Relaxed structures from a DFT study of gaseous SiH3(OtBu); name: (tert-butoxy)silane

They can include metastable forms and fragments. An ion may have rearranged or come apart. Learned potentials proposed many of the starting structures.

The neutral form of SiH3(OtBu) (4 C, 12 H, 1 O and 1 Si atoms, singlet), relaxed in ωB97X-D3(BJ):
18
pbc="F F F"
Si 0.941 -1.798 -1.176
H -0.263 -2.419 -1.793
H 1.239 -2.544 0.079
H 2.086 -1.92 -2.108
C -1.411 -0.301 0.224
C -0.075 0.435 0.097
C 0.688 0.414 1.423
C -0.295 1.87 -0.379
O 0.742 -0.192 -0.909
H -1.264 -1.337 0.571
H -2.062 0.205 0.953
H -1.93 -0.329 -0.746
H 0.869 -0.62 1.754
H 0.116 0.931 2.209
H 1.659 0.918 1.307
H 0.674 2.376 -0.511
H -0.893 2.437 0.351
H -0.822 1.874 -1.346

The cation of SiH3(OtBu) (4 C, 12 H, 1 O and 1 Si atoms, charge +1, doublet), relaxed in ωB97X-D3(BJ):
18
pbc="F F F"
Si 0.231 -1.71 -1.71
H -1.198 -1.744 -2.08
H 0.567 -2.647 -0.617
H 1.171 -1.726 -2.837
C -1.282 -0.287 0.656
C -0.055 0.415 0.102
C 1.226 0.115 1.167
C -0.131 1.936 -0.005
O 0.463 -0.119 -1.028
H -1.115 -1.363 0.815
H -1.578 0.164 1.613
H -2.112 -0.158 -0.058
H 1.326 -0.973 1.254
H 0.866 0.587 2.091
H 2.123 0.595 0.763
H 0.807 2.359 -0.389
H -0.367 2.377 0.973
H -0.942 2.18 -0.711
